Relaxed structures from a DFT study of a Si dangling bond (backed by three N) near the interface of SiO2 on Si3N4 (model 2)

They can include metastable forms and reference structures, such as a clean host or a free molecule. Learned potentials proposed many of the starting structures, and made any amorphous part.

A periodic cell (H33N162O144Si188, charge -1), relaxed in HSE06:
527
Lattice="11.3 11.3 0 -11.3 11.3 0 -0.2279 0.9257 25.4412" pbc="T T T"
O -1.448 2.134 0.107
O 3.104 3.38 0.137
O -0.813 9.261 0.121
Si -9.793 11.959 0.148
Si 1.509 11.962 0.148
O -1.45 13.436 0.107
O 3.098 14.691 0.131
O -0.816 20.566 0.111
H -5.003 5.016 0.377
H -5 16.31 0.39
H -8.878 9.18 0.682
H 2.42 9.169 0.676
N -4.076 5.169 0.754
O -0.629 6.54 0.824
N -4.071 16.46 0.763
O -0.64 17.84 0.827
N 2.086 5.804 0.868
H -3.699 8.988 0.916
H 7.615 8.976 0.919
Si -2.594 12.585 0.911
Si 8.702 12.584 0.905
N 2.076 17.118 0.863
O -8.397 12.226 0.974
O 2.904 12.236 0.972
H 2.621 6.614 1.161
N -4.341 8.278 1.22
N 6.968 8.267 1.219
N -10.983 11.456 1.245
N 0.323 11.456 1.247
H 2.599 17.934 1.157
Si 0.228 9.706 1.296
Si 0.222 21.006 1.293
N -3.965 13.639 1.362
N 7.334 13.643 1.351
N 1.827 9.097 1.493
Si -8.213 13.762 1.48
Si 3.086 13.774 1.474
N 1.825 20.403 1.497
N -1.725 4.224 1.556
N -1.722 15.521 1.565
Si -4.002 6.616 1.658
Si -3.996 17.908 1.665
Si -3.426 3.949 1.792
Si -3.422 15.244 1.804
H -5.64 11.729 1.92
H 5.652 11.739 1.906
N 1.565 2.985 2.221
Si 1.716 4.797 2.211
Si -1.122 5.735 2.168
N 1.563 14.298 2.214
Si 1.714 16.109 2.208
Si -1.122 17.036 2.175
Si -5.294 13.077 2.41
Si 6.002 13.084 2.399
N 5.843 6.648 2.518
N -5.458 6.656 2.521
Si -5.442 8.343 2.542
Si 5.865 8.335 2.537
N -2.09 12.14 2.514
N 9.2 12.13 2.512
N -6.819 14.017 2.491
N 4.483 14.032 2.478
N -2.579 6.504 2.741
N -0.502 9.771 2.83
Si -0.502 11.491 2.776
Si 10.79 11.488 2.775
N -2.576 17.8 2.755
N -0.506 21.068 2.827
N -6.996 8.912 2.926
N 4.309 8.899 2.919
N 0.356 5.536 3.036
Si -8.633 9.316 3.007
Si 2.673 9.308 3.001
N 0.356 16.844 3.041
H 5.348 6.013 3.11
H 5.345 17.316 3.105
H -1.161 9.129 3.235
H 2.661 11.67 3.249
H -1.16 20.429 3.246
H -8.607 11.678 3.274
N -3.819 4.257 3.483
N -3.814 15.552 3.497
N 2.746 4.869 3.577
N 2.747 16.182 3.572
N -8.494 10.853 3.832
N 2.806 10.852 3.809
Si 1.093 2.441 3.895
Si 1.096 13.751 3.889
Si -7.518 14.809 3.938
Si 3.785 14.821 3.925
Si -2.845 12.533 4.016
Si 8.443 12.522 4.018
N -4.512 13.037 3.98
N 6.781 13.039 3.969
N 0.257 0.937 4.115
N -4.845 8.931 4.099
N 6.461 8.917 4.094
N 0.264 12.245 4.114
Si -3.143 5.67 4.164
N 1.951 8.281 4.179
Si -3.136 16.965 4.179
N 1.942 19.59 4.184
H 0.999 8.602 4.338
H 0.987 19.905 4.339
Si 1.203 5.066 4.487
Si 1.208 16.375 4.489
Si -6.504 8.806 4.607
Si 4.8 8.79 4.598
N -8.649 13.698 4.601
N 2.655 13.707 4.583
Si -4.594 14.632 4.73
Si 6.708 14.635 4.72
N 0.33 3.628 4.903
N 0.338 14.935 4.906
N -2.139 2.439 5.06
N -2.124 13.743 5.066
N -6.255 15.054 5.065
N 5.048 15.068 5.051
N -1.741 5.459 5.189
N -4.288 6.427 5.217
N -7.063 7.219 5.182
N 4.243 7.204 5.185
N -2.459 11.269 5.194
N 8.813 11.263 5.212
N -1.738 16.761 5.212
N -4.284 17.72 5.226
Si -3.995 8.132 5.33
Si 7.304 8.126 5.336
Si 3.335 11.146 5.438
Si 2.582 7.416 5.494
N -2.312 8.245 5.518
Si -7.979 11.138 5.468
Si 2.577 18.725 5.497
Si -1.244 3.834 5.618
Si -1.231 15.137 5.63
N -2.325 19.556 5.579
N 1.749 5.911 5.797
N 4.239 9.787 5.837
Si -10.912 11.572 5.786
Si 0.411 11.572 5.78
N 1.751 17.219 5.802
N -7.063 9.784 5.867
N -0.108 9.905 5.922
N -0.137 21.21 5.949
Si -1.851 9.847 5.96
Si 9.415 9.865 6.031
Si -5.778 6.712 6.136
Si 5.528 6.705 6.147
N -7.048 12.404 6.222
N 4.269 12.416 6.178
Si 2.835 13.334 6.234
N -9.353 11.802 6.346
N 1.967 11.806 6.332
Si -2.093 12.565 6.308
Si 9.174 12.566 6.315
Si -8.478 13.328 6.254
N -3.953 15.098 6.276
N 7.346 15.113 6.263
Si -1.745 6.784 6.367
Si -1.751 18.083 6.4
N -5.065 8.232 6.699
N 6.229 8.229 6.696
Si -6.445 15.156 6.822
Si 4.856 15.167 6.806
N -0.556 1.172 6.919
N -0.535 12.457 6.931
N -0.294 7.21 7.139
N 2.053 8.025 7.05
Si 0.509 8.8 7.131
N 3.182 14.784 7.138
N 2.049 19.335 7.053
Si 0.498 20.097 7.14
Si -5.982 9.583 7.232
Si 5.32 9.595 7.203
N -8.118 14.776 7.158
N -0.292 18.501 7.161
Si -4.1 5.195 7.344
Si 1.253 6.454 7.317
N -5.842 16.757 7.3
N 5.451 16.769 7.287
Si 1.263 17.758 7.327
N -1.145 3.821 7.419
N -1.139 15.095 7.433
Si -4.098 16.472 7.371
N -2.513 10.039 7.528
N -5.169 11.066 7.498
N 6.138 11.072 7.454
N -2.726 6.19 7.64
N 8.769 10.085 7.615
Si -6.28 12.366 7.73
Si 5.025 12.37 7.693
N -3.101 12.74 7.658
N 8.183 12.766 7.664
Si -4.008 14.148 7.745
Si 7.285 14.174 7.745
N -2.725 17.463 7.668
N -5.678 13.947 7.825
N 5.617 13.958 7.807
Si -0.478 2.382 8.132
Si -3.612 11.165 8.14
H -2.166 9.393 8.225
Si 7.645 11.208 8.236
Si -0.455 13.665 8.154
H -2.094 20.795 8.312
N 1.123 2.64 8.624
Si 2.351 3.793 8.609
Si -2.043 4.849 8.572
N 0.096 9.507 8.598
H -0.106 10.495 8.576
N 1.143 13.947 8.628
Si 2.378 15.097 8.605
Si -2.03 16.121 8.588
N 0.085 20.79 8.611
H -0.045 21.791 8.613
N -3.617 4.179 8.74
N 1.799 5.473 8.656
N -6.665 9.363 8.746
N 4.603 9.37 8.694
N 1.831 16.784 8.663
N -3.604 15.438 8.759
H 4.123 8.484 8.884
H -7.128 8.47 8.961
N 4.254 12.107 9.242
N -7.037 12.101 9.292
H -3.594 11 9.566
N -0.941 1.921 9.806
N -0.895 13.197 9.849
Si 4.477 10.527 9.92
N -1.227 5.243 10.022
Si 2.2 6.398 10.045
N 3.687 7.259 10.002
Si -6.795 10.526 9.967
N -1.203 16.514 10.027
N -8.093 14.726 10.13
N 3.245 14.734 10.111
Si 2.224 17.7 10.063
N 3.711 18.574 10.063
Si 0.712 2.16 10.242
H 4.569 6.823 10.229
Si 0.031 8.828 10.155
Si 0.773 13.46 10.248
Si 0.022 20.101 10.168
H 4.583 18.132 10.316
N 1.358 7.826 10.403
N 1.375 19.128 10.416
H 7.096 8.359 10.535
Si 7.388 11.322 10.536
Si -7.74 13.071 10.521
Si 3.645 13.085 10.52
N -1.531 8.119 10.607
H -4.22 8.434 10.615
N -1.525 19.373 10.596
N -9.356 12.448 10.797
N 2.009 12.462 10.809
N -8.214 10.072 10.933
N 3.075 10.053 10.861
N 5.828 10.737 11.008
N 7.836 12.911 11.007
Si -1.656 6.513 11.072
Si 2.908 8.393 11.064
N 0.248 10.194 11.128
Si -1.661 17.781 11.073
Si 2.898 19.701 11.111
N 0.23 21.479 11.125
N 0.707 3.53 11.241
N 8.632 10.337 11.185
N -5.532 10.728 11.158
N -3.405 12.865 11.261
Si 9.46 13.307 11.334
N 0.753 14.816 11.262
Si -3.02 19.981 11.33
Si -3.011 8.663 11.402
Si -1.743 13.275 11.406
H 7.154 13.518 11.442
H -4.001 13.671 11.413
Si 2.286 3.986 11.51
Si -0.616 4.495 11.516
N -2.676 10.336 11.466
Si -9.596 10.953 11.541
Si 1.754 10.957 11.526
Si 2.343 15.266 11.51
Si -0.562 15.795 11.521
N 2.262 5.632 11.579
O -3.233 6.334 11.617
N 2.277 16.915 11.587
O -3.234 17.576 11.607
Si -3.994 11.354 11.751
Si 10.096 10.671 11.913
Si -1.121 10.631 12.024
N 4.584 12.952 12.03
N -6.889 12.921 12.103
N -1.793 3.491 12.201
N -1.739 14.793 12.212
N -0.575 6.027 12.345
N 10.446 12.304 12.337
N -0.56 17.326 12.343
O 4.657 5.359 12.393
N -0.799 12.269 12.441
O 4.669 16.707 12.429
N 3.29 7.882 12.647
Si -6.193 11.384 12.593
Si 5.444 11.431 12.56
N 3.241 19.177 12.698
Si 3.294 6.205 12.813
Si 3.276 17.495 12.84
O 2.779 14.657 12.922
O -4.237 15.232 12.947
O 7.06 15.268 12.931
O 2.677 3.406 12.954
N -3.148 19.579 13.047
N -3.098 8.25 13.115
Si -3.491 17.904 13.236
Si -3.467 6.577 13.273
H 3.721 8.543 13.278
O 4.224 10.556 13.273
N -9.767 11.204 13.284
N 1.643 11.167 13.266
H -7.705 8.524 13.383
N -4.663 11.405 13.387
Si 4.048 13.812 13.444
Si -5.548 16.059 13.414
Si 5.757 16.078 13.439
O -7.237 10.539 13.473
Si -7.382 13.855 13.49
Si -2.702 15.219 13.544
N -1.073 21.468 13.546
Si -2.727 3.885 13.564
N 6.713 11.552 13.567
N -0.933 10.117 13.653
Si -0.104 22.866 13.749
Si 0.046 11.532 13.811
O -4.921 17.49 13.92
O -4.901 6.2 13.963
Si -0.89 17.613 14.046
N -2.407 5.491 14.129
Si -0.877 6.273 14.062
N -2.423 16.828 14.111
Si 3.076 11.233 14.181
O -6.346 14.885 14.222
O 4.985 14.899 14.243
Si -2.158 20.385 14.233
O 2.915 5.803 14.34
Si -2.079 9.05 14.27
Si -8.422 11.295 14.296
O 2.884 17.066 14.353
O 3.544 12.751 14.543
O -7.877 12.802 14.603
O -1.189 7.744 14.739
O -2.523 14.136 14.745
O -1.211 19.095 14.67
O 8.729 14.113 14.772
O 0.347 5.691 14.936
Si -4.352 11.005 15.033
O 0.315 17.038 14.955
Si 6.96 11.026 15.098
O -0.011 0.857 15.223
O -3.096 9.946 15.224
O 8.215 9.907 15.292
O 0.124 12.157 15.27
Si 1.848 5.577 15.529
Si 1.812 16.88 15.543
O 3.015 10.466 15.599
O -5.669 10.319 15.707
O -8.406 10.562 15.732
O 5.708 10.244 15.829
O -4.135 12.396 15.874
O 1.938 4.081 16.142
O 7.215 12.343 16.087
Si -3 13.513 16.167
Si 8.291 13.519 16.23
O 1.856 15.39 16.173
Si 4.298 10.114 16.544
Si -7.037 10.163 16.539
O 2.182 6.664 16.68
O 2.191 17.976 16.673
Si -0.303 0.874 16.813
Si -0.305 12.166 16.83
O -7.254 8.619 16.931
O -1.85 12.629 16.906
O 4.049 8.584 16.98
O 9.516 12.767 17.004
O -3.464 14.793 17.08
O 7.819 14.837 17.093
O 3.034 13.358 17.33
O 0.635 2.028 17.403
Si 1.862 3.055 17.382
O -2.299 5.985 17.431
O -8.122 13.434 17.367
Si 1.779 14.354 17.402
O -2.293 17.25 17.424
O 0.073 10.715 17.495
O 0.475 13.411 17.472
O -0.635 19.376 17.533
O 0.046 22.003 17.453
O -0.645 8.103 17.556
Si 2.954 7.658 17.698
Si 2.957 18.985 17.675
O -6.952 11.092 17.855
O 4.256 11.064 17.854
Si -3.41 4.899 17.966
Si -3.403 16.166 17.957
O -4.897 5.581 18.081
O -4.896 16.835 18.075
Si 0.234 20.572 18.225
Si -1.209 6.788 18.332
O 1.785 8.659 18.341
Si 0.248 9.275 18.261
Si -1.205 18.07 18.316
O 1.788 19.987 18.309
Si 3.738 12.446 18.451
Si -7.483 12.467 18.476
O 3.926 6.732 18.667
O 3.937 18.088 18.655
O 1.764 3.887 18.757
O 0.075 5.895 18.787
O 1.776 15.176 18.788
O 0.079 17.179 18.777
O 4.942 13.347 19.046
O -6.269 13.322 19.106
Si -6.048 17.223 19.179
Si 5.245 17.252 19.178
O -2.828 4.581 19.441
O -2.827 15.845 19.432
Si 0.824 4.781 19.703
O -1.915 7.323 19.697
O -0.443 9.485 19.74
O -8.552 12.14 19.671
O 2.697 12.134 19.677
Si 0.829 16.084 19.715
O -1.914 18.61 19.677
O -0.452 20.779 19.708
O -6.589 15.841 19.835
O 4.685 15.865 19.809
O -2.514 13.409 20.137
O 8.764 13.424 20.111
O -0.383 3.862 20.322
Si 4.938 14.362 20.302
O -0.378 15.172 20.345
Si -1.988 3.647 20.442
O -5.312 6.741 20.395
Si -6.321 14.351 20.351
O -5.297 18.024 20.384
Si -1.98 14.941 20.455
Si -1.432 8.538 20.643
Si -1.432 19.832 20.618
O 1.876 5.415 20.765
O -4.83 11.742 20.813
O 6.436 11.76 20.782
O 1.879 16.738 20.766
Si -3.802 12.979 21.025
Si 7.47 12.995 20.99
O -4.858 14.236 21.05
O 6.411 14.249 20.985
Si 2.935 12.453 21.247
O -2.774 9.198 21.275
Si -8.345 12.446 21.252
O -7.551 13.884 21.332
O 3.728 13.892 21.308
O -2.771 20.492 21.255
O -0.518 19.275 21.834
O -0.527 7.979 21.864
O -7.309 11.345 21.86
O 3.976 11.354 21.855
O -2.406 4.007 21.953
Si -5.399 6.504 22.002
O -9.763 12.393 22.043
O -2.41 15.314 21.96
Si -5.398 17.805 21.994
Si 2.652 6.027 22.07
Si -5.725 11.319 22.136
Si 5.563 11.33 22.116
O 1.525 12.401 22.054
Si 2.653 17.334 22.079
O 4.275 6.253 22.208
O 2.091 7.539 22.164
O 4.277 17.549 22.225
O 2.099 18.847 22.181
O -5.204 9.851 22.427
O 6.1 9.864 22.399
O 8.155 12.628 22.422
Si 7.518 9.114 22.538
O -3.12 12.618 22.456
Si -3.782 9.106 22.559
O 1.126 9.921 22.582
O -4.677 16.507 22.605
O 6.629 16.501 22.591
O 1.117 21.222 22.577
O -4.426 7.619 22.723
Si 0.814 8.352 22.681
O -4.431 18.929 22.707
Si 0.807 19.652 22.674
Si -10.507 11.4 23.115
Si 0.794 11.398 23.122
Si -3.388 4.43 23.168
Si -3.394 15.732 23.176
O 2.139 5.053 23.256
O 2.127 16.353 23.252
O -0.817 11.533 23.378
O 10.482 11.543 23.367
O 5.87 12.244 23.443
O -5.421 12.24 23.459
O 8.382 9.823 23.745
O -2.92 9.817 23.767
Si -3.963 12.876 23.817
Si 7.331 12.877 23.796
O 7.236 14.471 23.945
O -4.063 14.471 23.956
O -2.417 5.183 24.216
O 0.589 7.973 24.219
O -2.422 16.486 24.223
O 0.558 19.273 24.209
Si -1.948 10.959 24.448
Si 9.351 10.963 24.436
O 1.036 2.836 24.566
Si 1.559 4.38 24.597
O -9.801 11.624 24.568
O 1.502 11.623 24.573
O 1.031 14.137 24.567
Si 1.551 15.683 24.595
N 0.144 5.258 25.082
N -3.055 12.201 25.132
N 8.242 12.205 25.113
N 0.138 16.561 25.082
Si -1.446 4.662 25.43
Si 0.423 6.938 25.416
Si -1.45 15.964 25.434
Si 0.41 18.242 25.411
